Relaxed structures from a DFT study of gaseous W(NtBu)2; name: bis(tert-butylimido)tungsten

They can include metastable forms and fragments. An ion may have rearranged or come apart. Learned potentials proposed many of the starting structures.

The neutral form of W(NtBu)2 (8 C, 18 H, 2 N and 1 W atoms, singlet), relaxed in ωB97X-D3(BJ):
29
pbc="F F F"
W -1.585 1.424 0.976
C -0.979 -1.482 -1.305
C -1.703 -1.556 0.044
C -3.082 -2.209 -0.131
C -0.871 -2.339 1.069
N -1.915 -0.217 0.55
H 0.016 -1.033 -1.186
H -0.857 -2.49 -1.734
H -1.552 -0.865 -2.014
H -3.618 -2.236 0.83
H -3.688 -1.637 -0.849
H -2.976 -3.241 -0.503
H 0.105 -1.855 1.224
H -1.392 -2.374 2.038
H -0.703 -3.371 0.722
C 2.152 3.045 0.702
C 1.4 1.828 0.143
C 1.393 1.866 -1.391
C 2.039 0.532 0.655
N 0.033 1.907 0.611
H 1.677 3.978 0.362
H 3.2 3.041 0.362
H 2.139 3.031 1.802
H 2.423 1.823 -1.783
H 0.92 2.794 -1.748
H 0.826 1.016 -1.796
H 3.098 0.479 0.354
H 1.518 -0.344 0.245
H 1.982 0.485 1.753

The cation of W(NtBu)2 (8 C, 18 H, 2 N and 1 W atoms, charge +1, doublet), relaxed in ωB97X-D3(BJ):
29
pbc="F F F"
W -1.581 1.425 1.022
C -0.976 -1.462 -1.31
C -1.676 -1.55 0.05
C -3.074 -2.168 -0.094
C -0.836 -2.325 1.073
N -1.866 -0.203 0.571
H 0.031 -1.034 -1.211
H -0.879 -2.47 -1.739
H -1.557 -0.844 -2.012
H -3.591 -2.199 0.876
H -3.686 -1.594 -0.806
H -2.983 -3.198 -0.471
H 0.152 -1.862 1.208
H -1.345 -2.365 2.048
H -0.691 -3.357 0.72
C 2.13 3.012 0.722
C 1.399 1.799 0.13
C 1.344 1.885 -1.4
C 2.04 0.491 0.603
N 0.028 1.858 0.62
H 1.648 3.951 0.413
H 3.171 3.024 0.365
H 2.144 2.965 1.822
H 2.367 1.864 -1.804
H 0.866 2.822 -1.724
H 0.786 1.039 -1.826
H 3.095 0.466 0.29
H 1.534 -0.38 0.165
H 2.006 0.41 1.7

The anion of W(NtBu)2 (8 C, 18 H, 2 N and 1 W atoms, charge -1, doublet), relaxed in ωB97X-D3(BJ):
29
pbc="F F F"
W -1.475 0.149 1.609
C -0.184 -2.177 -1.026
C -0.07 -2.426 0.489
C 1.403 -2.303 0.92
C -0.585 -3.838 0.818
N -0.859 -1.463 1.198
H 0.393 -2.919 -1.607
H -1.241 -2.223 -1.331
H 0.189 -1.169 -1.265
H 1.77 -1.288 0.704
H 1.487 -2.464 2.007
H 2.044 -3.036 0.397
H 0.002 -4.617 0.297
H -1.642 -3.929 0.519
H -0.525 -4.014 1.904
C 1.231 2.062 -0.128
C -0.256 2.459 -0.134
C -0.395 3.938 0.269
C -0.835 2.254 -1.545
N -0.977 1.649 0.803
H 1.824 2.686 -0.821
H 1.335 1.006 -0.421
H 1.639 2.167 0.89
H -1.459 4.222 0.285
H 0.141 4.603 -0.434
H 0.011 4.088 1.282
H -1.904 2.521 -1.552
H -0.756 1.193 -1.829
H -0.307 2.868 -2.297
